Relaxed structures from a DFT study of interstitial H in amorphous In-Ga-Zn oxide (In:Ga:Zn = 10:1:1)

They can include metastable forms and reference structures, such as a clean host or a free molecule. Learned potentials proposed many of the starting structures, and made any amorphous part.

A periodic cell (Ga6HIn60O105Zn6, charge -1), relaxed in HSE06:
178
Lattice="13.4252 0 0 0 13.4252 0 0 0 13.4252" pbc="T T T"
O 6.288 10.309 0.016
O 11.482 12.459 0.147
O 5.765 0.315 0.206
O 2.019 0.615 0.278
In 10.435 3.271 0.268
O 12.412 3.811 0.361
In 0.581 2.328 0.54
O 0.854 6.333 0.522
In 9.054 6.038 0.732
In 2.71 7.286 0.833
O 3.286 9.348 0.771
O 10.044 1.359 0.957
O 3.992 5.644 1.095
O 11.04 6.827 1.055
In 3.82 13.309 1.091
In 6.125 2.282 1.245
O 1.02 10.985 1.334
O 4.114 2.012 1.535
In 7.126 12.7 1.491
In 3.115 3.836 1.623
In 12.876 5.356 1.635
In 12.441 10.556 1.647
O 10.476 9.722 1.714
O 9.363 4.232 1.784
In 5.891 5.956 1.768
In 11.426 0.246 1.969
In 5.495 9.83 1.963
O 1.067 3.777 2.074
O 13.318 1.21 2.271
O 5.322 11.989 2.299
O 7.194 1.157 2.573
O 6.201 3.994 2.579
O 8.815 12.358 2.63
O 7.914 6.314 2.658
O 5.532 7.754 2.706
In 2.307 10.027 2.665
O 2.305 7.781 2.846
O 2.752 12.348 2.832
In 11.113 7.857 2.892
O 7.391 9.644 2.886
O 12.812 8.961 2.958
O 12.381 12.157 3.015
In 9.273 10.461 3.324
H 3.501 4.081 3.366
In 8.136 4.267 3.434
O 12.554 6.327 3.412
In 0.896 13.033 3.383
Ga 7.641 7.934 3.54
O 4.195 9.893 3.686
In 0.476 2.763 3.786
O 12.006 3.596 3.832
In 8.626 0.649 3.902
O 10.685 0.792 3.961
O 9.487 8.366 4.03
Zn 5.069 3.96 4.311
In 3.95 7.794 4.253
In 0.638 7.874 4.266
In 4.202 12.032 4.356
O 1.729 1.285 4.458
O 1.425 9.798 4.529
O 8.887 2.808 4.86
O 4.545 5.824 4.888
Zn 10.911 2.526 4.96
O 10.218 11.276 4.983
O 4.618 0.618 5.11
O 0.964 4.294 5.103
O 6.898 4.535 5.227
In 12.503 5.15 5.193
In 11.564 12.765 5.226
O 7.171 7.636 5.293
O 0.159 12.493 5.366
O 2.301 7.219 5.525
Ga 3.138 1.597 5.64
O 3.822 3.286 5.667
O 8.067 13.324 5.723
In 2.696 5.075 5.756
O 13.141 6.956 5.945
O 5.549 11.532 5.87
O 2.789 11.931 6.005
O 8.04 9.997 6.08
O 12.213 1.352 6.242
O 4.673 8.131 6.331
In 6.088 9.597 6.287
In 1.054 10.703 6.307
In 6.183 0.252 6.417
Ga 7.878 3.434 6.363
In 6.007 6.257 6.355
O 11.214 4.135 6.52
O 10.485 7.025 6.491
In 8.88 8.234 6.593
In 9.004 11.657 6.66
O 12.715 9.593 6.863
In 0.472 0.286 7.084
Ga 12.062 7.928 7.064
O 2.258 1.266 7.293
O 6.894 2.159 7.258
In 2.821 7.845 7.505
O 10.817 12.352 7.521
O 8.587 4.643 7.552
In 3.91 11.377 7.636
In 12.009 2.739 7.847
O 2.59 5.67 7.768
O 7.181 7.529 7.925
O 2.362 9.842 7.91
O 0.286 3.944 8.039
In 10.477 5.527 7.96
O 0.31 11.888 8.034
O 5.743 4.994 8.135
O 10.131 9.34 8.136
Zn 11.826 10.757 8.146
O 5.251 13.047 8.145
O 5.621 10.171 8.333
O 8.184 12.135 8.53
O 12.236 6.9 8.634
O 3.864 2.762 8.771
In 1.764 2.718 8.851
O 13.424 1.449 8.97
O 10.573 1.686 9.001
In 5.954 2.901 8.983
In 0.625 5.721 8.955
In 7.587 5.751 9.081
O 4.188 7.368 9.195
Zn 6.439 11.792 9.198
In 9.742 13.214 9.215
In 3.957 5.208 9.323
In 3.906 0.603 9.422
O 1.41 7.621 9.375
O 3.065 12.126 9.444
O 10.963 4.212 9.593
O 9.469 6.581 9.625
In 5.978 8.481 9.561
In 1.28 11.074 9.679
In 9.686 8.75 10.03
O 12.603 10.225 9.974
O 7.59 3.816 10.134
O 2.05 4.463 10.244
O 5.622 1.338 10.34
In 9.407 2.868 10.354
In 13.128 8.239 10.492
In 12.179 1.331 10.612
O 6.519 6.493 10.729
O 7.683 9.079 10.71
O 8.632 0.834 10.821
O 2.491 1.397 10.761
In 3.036 8.195 10.759
O 11.142 12.92 10.788
O 4.771 4.139 10.95
In 11.031 5.76 11.042
O 13.17 6.005 11.013
O 4.704 9.385 11.101
O 6.327 11.848 11.143
O 1.532 9.539 11.245
O 11.191 7.854 11.297
Zn 3.259 3.075 11.492
O 0.801 12.106 11.584
O 9.95 10.276 11.687
In 6.789 0.598 11.834
O 10.698 2.196 11.847
In 12.028 11.296 11.805
In 6.542 4.495 11.909
Ga 1.517 0.348 11.977
O 0.049 1.469 12.136
Zn 7.405 7.484 12.069
In 7.95 10.692 12.141
Ga 5.027 10.866 12.141
In 1.354 5.338 12.178
O 2.846 6.796 12.182
O 9.75 4.878 12.416
In 9.97 0.213 12.599
O 6.993 2.69 12.845
O 3.635 11.849 12.809
O 2.188 3.587 13.038
In 1.912 10.664 12.965
O 8.217 12.59 13.045
O 12.515 9.72 13.072
In 10.673 8.71 13.223
O 8.749 7.944 13.27
O 6.975 5.84 13.416

A periodic cell (Ga6HIn60O105Zn6, charge -1), relaxed in r2SCAN:
178
Lattice="13.4252 0 0 0 13.4252 0 0 0 13.4252" pbc="T T T"
In 10.204 3.223 0.204
H 4.542 4.362 0.191
O 11.432 12.366 0.233
O 5.693 0.533 0.337
O 12.168 4.003 0.261
In 0.297 2.609 0.449
O 0.764 6.396 0.389
O 2.108 0.382 0.706
In 9.017 6.046 0.764
O 3.123 9.257 0.801
O 9.87 1.304 0.911
In 2.64 7.168 0.886
O 11.002 6.865 1.131
In 3.979 12.905 1.102
In 6.352 2.425 1.166
O 3.873 5.515 1.352
O 0.983 11.107 1.426
In 12.782 5.491 1.602
In 7.231 12.806 1.558
In 12.374 10.616 1.712
In 3.019 3.548 1.795
O 9.294 4.209 1.801
In 5.859 5.923 1.786
O 10.439 9.712 1.782
In 11.229 0.246 2.007
O 13.089 1.353 2.035
In 5.539 9.774 1.963
O 0.906 3.935 2.071
O 5.491 11.895 2.219
O 6.244 3.977 2.629
In 1.026 13.158 2.575
O 7.166 1.216 2.657
O 7.914 6.311 2.69
O 5.548 7.737 2.699
In 2.244 9.967 2.735
O 8.929 12.434 2.693
O 2.236 7.727 2.894
O 7.422 9.647 2.898
O 2.868 12.168 2.864
In 11.114 7.916 2.991
O 12.459 12.296 2.999
O 12.816 9.073 3.095
In 9.251 10.485 3.411
In 8.194 4.291 3.524
O 12.539 6.388 3.473
Ga 7.613 7.929 3.542
In 0.306 2.738 3.716
O 4.225 9.847 3.684
O 11.866 3.636 3.858
O 10.656 0.827 4.005
O 1.743 1.255 3.951
In 8.584 0.69 4.052
O 9.458 8.357 4.135
Zn 5.186 3.924 4.295
In 3.921 7.77 4.263
In 0.6 7.859 4.389
In 4.069 11.903 4.539
O 1.6 9.69 4.689
O 4.535 5.767 4.782
O 8.848 2.764 4.938
O 0.907 4.261 5.018
O 10.287 11.284 5.005
O 4.554 0.534 5.059
Zn 10.896 2.517 5.074
In 11.702 12.754 5.101
In 12.457 5.157 5.248
Ga 3.016 1.543 5.303
O 3.726 3.24 5.26
O 6.907 4.537 5.281
O 7.098 7.642 5.281
O 2.286 7.128 5.548
O 0.215 12.416 5.475
In 2.658 5.017 5.681
O 7.998 13.266 5.822
O 5.535 11.47 5.937
O 13.123 6.938 6.09
O 8.087 9.977 6.09
O 12.192 1.329 6.247
O 2.795 11.959 6.241
O 4.638 8.087 6.345
In 6.123 9.528 6.306
Ga 7.823 3.375 6.43
In 5.944 6.23 6.369
In 1.064 10.699 6.388
In 6.064 0.195 6.481
O 11.171 4.067 6.549
O 10.489 6.893 6.452
In 8.902 8.154 6.5
In 9.072 11.637 6.695
O 1.973 1.567 6.829
O 12.76 9.563 6.919
In 0.457 0.239 7.122
Ga 11.958 7.949 7.168
O 6.782 2.11 7.264
In 2.769 7.784 7.511
O 8.589 4.532 7.611
O 10.884 12.287 7.589
O 2.643 5.519 7.723
In 3.954 11.265 7.803
In 12.037 2.696 7.876
O 0.262 3.973 7.892
O 7.194 7.435 7.9
In 10.464 5.467 7.999
O 2.358 9.783 8.009
O 5.695 4.918 8.103
O 10.283 9.122 8.084
Zn 11.936 10.767 8.198
O 0.342 11.895 8.204
O 5.303 12.936 8.292
O 5.697 10.084 8.364
In 1.87 2.812 8.567
O 8.321 11.905 8.649
O 3.828 2.241 8.732
O 12.195 6.889 8.718
In 0.593 5.668 8.932
O 0.168 1.487 9.012
O 10.677 1.588 9.045
In 5.856 2.826 9.028
In 7.564 5.65 9.097
O 4.178 7.35 9.164
Zn 6.548 11.691 9.245
In 9.855 13.094 9.269
In 3.961 5.268 9.375
O 1.438 7.527 9.368
O 11.005 4.143 9.617
In 6.018 8.381 9.564
O 9.454 6.499 9.661
O 3.145 11.944 9.658
In 4.008 0.391 9.777
In 1.302 10.988 9.791
In 9.719 8.666 10.016
O 12.608 10.155 10.034
O 7.614 3.712 10.132
O 2.067 4.422 10.157
In 9.444 2.767 10.35
O 5.742 1.298 10.477
In 13.116 8.142 10.502
In 12.333 1.287 10.646
O 4.856 3.969 10.71
O 6.472 6.436 10.723
O 7.728 9.011 10.702
O 8.731 0.691 10.828
In 3.035 8.09 10.796
O 11.284 12.875 10.841
O 13.175 5.931 11.004
In 11.031 5.68 11.095
O 4.704 9.278 11.063
O 6.331 11.781 11.196
O 1.488 9.383 11.301
O 2.88 1.131 11.361
O 11.181 7.793 11.366
O 9.983 10.246 11.729
O 10.8 2.15 11.848
Zn 3.526 2.919 11.774
O 0.847 12.019 11.768
In 6.903 0.522 11.921
In 6.578 4.293 11.94
In 12.066 11.23 11.871
In 1.398 5.265 12.12
Zn 7.399 7.38 12.071
Ga 5.026 10.731 12.098
O 3.004 6.624 12.207
In 7.958 10.568 12.202
Ga 1.627 0.221 12.331
O 0.13 1.311 12.276
O 9.62 4.895 12.405
In 10.009 0.147 12.571
O 3.633 11.673 12.825
O 7.534 2.555 12.853
In 1.819 10.502 13.041
O 2.097 3.516 13.056
O 8.184 12.532 13.096
O 12.565 9.68 13.184
O 4.944 3.516 13.296
O 8.698 7.962 13.29
In 10.67 8.689 13.266
O 6.941 5.767 13.423
O 6.249 10.099 13.395

A periodic cell (Ga6HIn60O105Zn6, charge -1), relaxed in HSE06:
178
Lattice="13.4252 0 0 0 13.4252 0 0 0 13.4252" pbc="T T T"
O 6.957 5.772 0.017
In 10.249 3.248 0.224
H 4.513 4.412 0.17
O 11.418 12.409 0.214
O 5.657 0.537 0.33
O 12.197 4.001 0.277
In 0.329 2.627 0.418
O 0.784 6.399 0.371
O 2.139 0.356 0.675
In 9.033 6.047 0.774
O 2.998 9.226 0.771
O 9.908 1.335 0.91
In 2.656 7.149 0.888
O 11.026 6.871 1.125
In 3.985 12.85 1.079
In 6.252 2.438 1.153
O 3.885 5.504 1.32
O 0.995 11.133 1.427
In 7.215 12.85 1.539
In 12.823 5.499 1.576
In 12.403 10.626 1.718
In 3.058 3.526 1.784
O 9.33 4.235 1.816
In 5.861 5.943 1.788
O 10.475 9.736 1.784
In 11.297 0.292 1.967
O 13.147 1.359 1.992
O 0.94 3.939 2.044
In 5.628 9.754 2.03
O 5.523 11.86 2.158
In 1.068 13.164 2.533
O 7.188 1.26 2.611
O 6.237 3.992 2.614
O 5.412 7.734 2.625
O 7.91 6.311 2.721
In 2.254 9.954 2.713
O 8.853 12.407 2.699
O 2.252 7.708 2.897
O 2.896 12.17 2.854
In 11.177 7.912 2.961
O 12.869 9.048 3.035
O 7.458 9.557 2.998
O 12.485 12.322 2.972
O 12.564 6.358 3.443
In 9.276 10.486 3.394
In 8.176 4.261 3.5
In 0.37 2.747 3.676
Ga 7.82 7.884 3.672
O 4.214 9.855 3.678
O 11.921 3.576 3.875
In 8.582 0.685 4.011
O 10.651 0.816 3.954
O 1.723 1.223 3.973
O 9.586 8.382 4.13
In 3.936 7.765 4.246
Zn 5.181 3.916 4.3
In 0.642 7.844 4.347
In 4.025 11.885 4.566
O 1.561 9.704 4.66
O 4.55 5.764 4.799
O 8.859 2.767 4.929
O 0.951 4.255 5.004
O 10.245 11.339 4.996
In 11.696 12.755 5.042
O 4.521 0.51 5.096
Zn 10.903 2.491 5.069
In 12.5 5.113 5.21
Ga 2.994 1.534 5.325
O 3.71 3.229 5.263
O 6.911 4.512 5.264
O 7.21 7.605 5.369
O 2.314 7.143 5.55
O 0.163 12.393 5.513
In 2.681 5.027 5.68
O 7.956 13.287 5.766
O 5.518 11.457 5.925
O 13.131 6.91 6.004
O 8.093 9.981 6.159
O 2.767 11.911 6.242
O 12.132 1.312 6.281
O 4.691 8.074 6.321
In 6.128 9.545 6.32
Ga 7.829 3.375 6.425
In 5.978 6.22 6.357
In 1.031 10.674 6.388
In 6.051 0.187 6.484
O 10.467 6.98 6.544
O 11.206 4.106 6.553
In 9.033 11.695 6.684
O 1.938 1.519 6.846
In 8.885 8.217 6.771
O 12.717 9.545 6.933
In 0.397 0.219 7.141
Ga 12.037 7.89 7.116
O 6.778 2.116 7.26
In 2.814 7.778 7.504
O 8.586 4.556 7.597
O 10.825 12.267 7.635
O 2.657 5.534 7.71
In 3.922 11.248 7.804
In 12.027 2.707 7.881
O 0.27 3.957 7.918
In 10.463 5.473 7.997
O 7.192 7.45 7.985
O 2.352 9.752 7.981
O 5.714 4.934 8.087
O 10.172 9.236 8.239
Zn 11.853 10.722 8.221
O 0.319 11.867 8.2
O 5.248 12.921 8.262
O 5.673 10.078 8.377
In 1.855 2.775 8.567
O 8.219 12.095 8.58
O 3.816 2.241 8.723
O 12.241 6.889 8.692
In 0.621 5.648 8.947
O 0.137 1.481 9.019
In 5.859 2.811 9.023
O 10.669 1.609 9.06
In 7.571 5.64 9.12
O 4.182 7.341 9.176
In 3.973 5.26 9.345
Zn 6.506 11.709 9.257
In 9.821 13.126 9.272
O 1.444 7.51 9.368
O 10.992 4.162 9.611
In 6.007 8.383 9.594
O 3.101 11.957 9.628
O 9.465 6.502 9.67
In 3.988 0.388 9.75
In 1.27 11.005 9.796
O 7.624 3.707 10.137
O 2.09 4.418 10.139
In 9.691 8.657 10.123
O 12.589 10.156 10.058
O 5.751 1.247 10.423
In 9.453 2.782 10.365
In 13.11 8.141 10.448
In 12.315 1.274 10.655
O 4.872 3.955 10.661
O 6.492 6.402 10.752
In 3.017 8.089 10.791
O 7.696 9.001 10.764
O 11.249 12.88 10.844
O 8.73 0.722 10.857
O 13.178 5.92 10.99
In 11.039 5.685 11.092
O 4.694 9.246 11.081
O 6.321 11.748 11.218
O 2.878 1.129 11.335
O 1.48 9.395 11.265
O 11.209 7.79 11.38
Zn 3.508 2.935 11.736
O 9.955 10.238 11.779
O 0.836 12.026 11.764
In 6.887 0.566 11.924
O 10.805 2.168 11.852
In 6.56 4.321 11.931
In 12.034 11.242 11.873
In 1.409 5.285 12.102
Zn 7.364 7.395 12.125
Ga 5.034 10.682 12.13
O 3 6.63 12.191
In 7.94 10.593 12.225
Ga 1.63 0.223 12.313
O 0.14 1.321 12.257
O 9.664 4.896 12.425
In 9.99 0.175 12.578
O 3.629 11.615 12.829
O 7.446 2.561 12.852
O 2.084 3.531 13.012
In 1.776 10.492 13.025
O 8.162 12.566 13.089
O 4.923 3.581 13.248
O 12.559 9.722 13.191
O 8.744 7.931 13.294
In 10.691 8.69 13.283
O 6.266 10.037 13.414

A periodic cell (Ga6HIn60O105Zn6, charge -1), relaxed in r2SCAN:
178
Lattice="13.4252 0 0 0 13.4252 0 0 0 13.4252" pbc="T T T"
O 6.201 10.312 0.011
O 11.432 12.433 0.214
O 5.578 0.362 0.318
In 10.418 3.277 0.303
O 2.235 0.711 0.365
O 12.422 3.809 0.413
O 0.929 6.375 0.427
In 0.648 2.399 0.556
In 9.026 6.047 0.698
O 2.977 9.379 0.709
In 2.829 7.279 0.88
O 9.978 1.367 0.995
O 11.043 6.867 0.978
In 3.78 12.915 1.072
In 6.028 2.286 1.22
In 3.244 4.24 1.275
O 0.934 11.225 1.41
In 7.072 12.733 1.546
In 12.993 5.386 1.603
In 5.771 5.83 1.619
In 12.342 10.676 1.64
O 10.418 9.731 1.703
O 9.452 4.324 1.853
In 5.496 9.725 1.934
In 11.419 0.333 1.991
O 4.902 7.656 2.037
O 1.239 3.866 2.071
O 13.335 1.24 2.232
O 5.32 11.87 2.314
O 4.047 2.581 2.48
O 6.274 3.975 2.535
O 7.091 1.163 2.63
O 7.748 6.31 2.574
In 2.19 10 2.654
O 8.7 12.31 2.735
O 2.173 7.75 2.836
In 11.188 7.885 2.811
H 3.373 2.027 2.917
O 12.858 9.046 2.913
O 7.343 9.439 2.896
O 2.779 12.239 2.882
O 12.314 12.221 3.073
In 0.896 13.014 3.302
In 8.15 4.255 3.441
O 12.578 6.342 3.39
In 9.209 10.42 3.382
Ga 7.847 7.819 3.595
In 0.543 2.782 3.734
O 4.188 9.792 3.653
O 12.029 3.553 3.827
In 8.566 0.664 3.96
O 10.635 0.803 3.97
O 9.588 8.313 4.026
O 1.939 1.301 4.143
Zn 5.085 3.787 4.14
In 3.871 7.736 4.161
In 0.59 7.88 4.302
In 4.212 11.957 4.404
O 4.528 5.75 4.616
O 1.451 9.781 4.577
O 8.886 2.782 4.889
Zn 10.923 2.512 4.995
O 10.254 11.204 5
O 4.64 0.576 5.144
O 0.965 4.304 5.067
O 6.863 4.454 5.204
In 12.485 5.13 5.179
In 11.556 12.757 5.202
O 7.197 7.514 5.265
O 0.189 12.553 5.348
O 3.798 3.274 5.452
O 2.282 7.185 5.497
Ga 3.13 1.564 5.583
In 2.717 5.057 5.703
O 8.082 13.277 5.793
O 8.048 9.932 5.943
O 5.561 11.471 5.902
O 13.128 6.93 5.978
O 2.807 11.965 6.048
O 4.675 8.023 6.25
O 12.131 1.357 6.275
In 5.948 6.154 6.253
In 6.091 9.506 6.269
In 1.056 10.752 6.317
Ga 7.861 3.403 6.386
In 6.19 0.235 6.49
O 11.19 4.129 6.52
O 10.472 7.008 6.479
In 8.844 8.19 6.679
In 9.026 11.562 6.682
O 12.712 9.597 6.85
In 0.372 0.307 7.134
O 2.034 1.452 7.063
Ga 12.028 7.939 7.055
O 6.904 2.135 7.32
In 2.796 7.847 7.464
O 10.845 12.346 7.506
O 8.546 4.651 7.551
O 2.647 5.649 7.701
In 3.946 11.355 7.665
In 12.004 2.764 7.901
O 7.173 7.538 7.905
O 2.355 9.85 7.901
O 0.31 3.923 7.985
In 10.44 5.519 7.965
O 5.698 4.993 8.06
O 10.109 9.355 8.115
Zn 11.835 10.765 8.143
O 0.295 11.893 8.054
O 5.326 12.983 8.243
O 5.65 10.134 8.31
O 3.9 2.392 8.59
O 12.214 6.939 8.643
O 8.257 11.99 8.587
In 1.852 2.723 8.844
In 0.63 5.709 8.873
O 0.053 1.466 9.039
O 10.6 1.676 9.047
In 5.887 2.902 9.021
In 7.525 5.726 9.101
O 4.144 7.448 9.143
Zn 6.505 11.704 9.236
In 9.776 13.193 9.212
In 3.978 5.349 9.341
O 1.426 7.593 9.329
O 3.082 12.07 9.489
In 3.993 0.499 9.601
O 10.966 4.208 9.591
O 9.432 6.582 9.635
In 5.984 8.474 9.561
In 1.273 11.057 9.693
In 9.662 8.764 10.032
O 12.565 10.231 9.958
O 2.08 4.541 10.128
O 7.586 3.804 10.183
In 9.399 2.838 10.408
In 13.102 8.216 10.409
O 5.618 1.395 10.535
O 6.392 6.606 10.629
In 12.244 1.328 10.686
O 4.848 4.044 10.681
O 7.686 9.135 10.7
O 8.664 0.75 10.82
In 3.02 8.171 10.786
O 11.17 12.929 10.815
O 2.587 1.389 10.901
In 11.028 5.762 11.045
O 13.168 6.012 10.973
O 4.673 9.38 11.071
O 1.454 9.467 11.207
O 6.281 11.853 11.172
O 11.178 7.873 11.292
O 0.799 12.11 11.616
O 9.954 10.296 11.744
Zn 3.604 2.896 11.779
In 12 11.303 11.803
In 6.833 0.544 11.923
O 10.736 2.189 11.888
Zn 7.373 7.359 12.02
Ga 1.611 0.321 12.087
In 6.455 4.113 12.052
In 1.41 5.361 12.058
Ga 4.954 10.844 12.102
O 3.069 6.698 12.211
In 7.915 10.647 12.193
O 0.071 1.343 12.278
O 9.761 4.867 12.425
In 9.937 0.221 12.622
O 3.496 11.753 12.742
O 7.405 2.426 12.935
O 2.116 3.607 12.933
In 1.64 10.579 12.982
O 12.589 9.764 13.094
O 8.154 12.577 13.111
O 8.688 7.943 13.208
In 10.665 8.72 13.205
O 4.815 3.422 13.333
O 6.961 5.717 13.318

A periodic cell (Ga6HIn60O105Zn6, charge -1), relaxed in HSE06:
178
Lattice="13.4252 0 0 0 13.4252 0 0 0 13.4252" pbc="T T T"
O 6.22 10.28 0.025
O 11.426 12.459 0.193
O 5.564 0.373 0.321
In 10.443 3.285 0.302
O 2.246 0.703 0.352
O 12.435 3.792 0.447
O 0.939 6.364 0.421
In 0.664 2.395 0.549
In 9.04 6.041 0.699
O 2.937 9.342 0.699
In 2.83 7.263 0.884
O 10.017 1.379 0.985
O 11.039 6.878 0.977
In 3.776 12.899 1.064
In 6.02 2.301 1.207
In 3.257 4.255 1.253
O 0.95 11.197 1.394
In 7.05 12.755 1.539
In 13.03 5.375 1.596
In 5.795 5.858 1.625
In 12.369 10.66 1.642
O 10.443 9.746 1.693
O 9.438 4.315 1.839
In 11.453 0.34 1.97
In 5.539 9.726 1.971
O 1.261 3.856 2.057
O 4.932 7.669 2.065
O 13.358 1.236 2.223
O 5.315 11.864 2.298
O 4.054 2.616 2.478
O 6.272 3.995 2.519
O 7.11 1.186 2.602
O 7.768 6.314 2.594
In 2.197 9.989 2.639
O 8.649 12.294 2.729
O 2.19 7.738 2.844
In 11.206 7.869 2.798
H 3.388 2.054 2.904
O 12.866 9.022 2.892
O 2.773 12.25 2.88
O 7.356 9.422 2.953
O 12.334 12.223 3.048
In 9.226 10.418 3.34
In 0.902 13.021 3.319
In 8.143 4.247 3.425
O 12.584 6.316 3.362
Ga 7.889 7.805 3.646
O 4.171 9.796 3.637
In 0.567 2.796 3.719
In 8.567 0.653 3.929
O 12.055 3.522 3.854
O 10.631 0.783 3.951
O 9.627 8.333 3.996
Zn 5.079 3.81 4.141
O 1.92 1.306 4.155
In 3.874 7.744 4.165
In 0.603 7.882 4.283
In 4.186 11.946 4.412
O 4.526 5.766 4.639
O 1.42 9.796 4.551
O 8.887 2.794 4.879
Zn 10.923 2.49 4.997
O 0.983 4.325 5.045
O 10.202 11.25 4.974
O 4.607 0.563 5.159
O 6.86 4.451 5.19
In 12.5 5.117 5.162
In 11.552 12.745 5.178
O 7.268 7.488 5.321
O 0.17 12.555 5.348
O 3.776 3.282 5.444
O 2.289 7.207 5.509
Ga 3.112 1.576 5.588
In 2.72 5.074 5.705
O 8.027 13.303 5.752
O 13.096 6.939 5.913
O 5.536 11.455 5.896
O 8.046 9.932 6.044
O 2.792 11.933 6.043
In 5.967 6.156 6.247
O 4.705 8.025 6.239
O 12.105 1.344 6.303
In 6.092 9.52 6.311
In 1.043 10.737 6.313
Ga 7.853 3.409 6.376
In 6.16 0.249 6.489
O 11.22 4.149 6.532
O 10.451 7.039 6.527
In 8.985 11.625 6.653
In 8.838 8.215 6.796
O 12.699 9.59 6.854
Ga 12.042 7.922 7.042
In 0.35 0.301 7.138
O 2.011 1.441 7.064
O 6.881 2.149 7.306
O 8.539 4.652 7.547
In 2.82 7.847 7.469
O 10.812 12.329 7.504
O 2.654 5.658 7.697
In 3.923 11.35 7.664
In 12.004 2.768 7.907
O 2.353 9.835 7.88
O 0.313 3.918 8.011
In 10.432 5.514 7.96
O 7.168 7.545 7.958
O 0.295 11.886 8.042
O 5.703 5.002 8.053
Zn 11.798 10.74 8.148
O 10.1 9.359 8.202
O 5.295 12.974 8.221
O 5.625 10.132 8.335
O 8.22 12.083 8.548
O 3.889 2.386 8.596
O 12.249 6.929 8.625
In 1.846 2.713 8.837
In 0.645 5.699 8.891
O 0.041 1.469 9.047
In 5.883 2.896 9.018
O 10.598 1.678 9.05
In 7.526 5.717 9.111
O 4.142 7.442 9.156
Zn 6.493 11.719 9.234
In 9.778 13.198 9.212
In 3.985 5.346 9.328
O 1.43 7.582 9.341
O 3.055 12.082 9.466
In 3.988 0.495 9.59
O 10.951 4.213 9.584
O 9.436 6.572 9.639
In 5.978 8.469 9.585
In 1.254 11.075 9.696
O 12.571 10.236 9.969
O 2.1 4.536 10.123
In 9.648 8.743 10.087
O 7.592 3.794 10.185
In 9.403 2.831 10.403
In 13.097 8.216 10.373
O 5.642 1.357 10.489
O 6.403 6.596 10.634
In 12.239 1.317 10.693
O 4.861 4.037 10.661
O 7.677 9.13 10.731
O 8.675 0.749 10.837
In 3.011 8.172 10.788
O 11.168 12.925 10.808
O 2.599 1.378 10.9
In 11.035 5.759 11.035
O 13.171 5.999 10.967
O 4.671 9.358 11.089
O 1.46 9.48 11.188
O 6.284 11.836 11.185
O 11.196 7.865 11.292
O 0.806 12.111 11.619
Zn 3.588 2.91 11.765
O 9.94 10.285 11.765
In 11.984 11.303 11.808
In 6.829 0.553 11.92
O 10.737 2.195 11.879
In 6.444 4.119 12.048
In 1.416 5.372 12.048
Zn 7.359 7.36 12.041
Ga 1.609 0.324 12.081
Ga 4.971 10.813 12.122
O 3.054 6.706 12.205
In 7.913 10.661 12.202
O 0.083 1.359 12.264
O 9.803 4.877 12.439
In 9.93 0.233 12.626
O 3.514 11.715 12.763
O 7.368 2.427 12.92
O 2.109 3.622 12.928
In 1.649 10.568 12.969
O 12.567 9.778 13.094
O 8.14 12.592 13.111
O 8.712 7.917 13.205
In 10.673 8.712 13.211
O 4.808 3.428 13.32
O 6.965 5.71 13.323
